Relaxed crystal structures

TcRh (P-6m2), relaxed in r2SCAN:
{"group": "P-6m2", "cell": {"a": 2.717, "c": 4.332}, "sites": [["Tc", "1a", 0, 0, 0], ["Rh", "1d", "1/3", "2/3", 0.5]]}
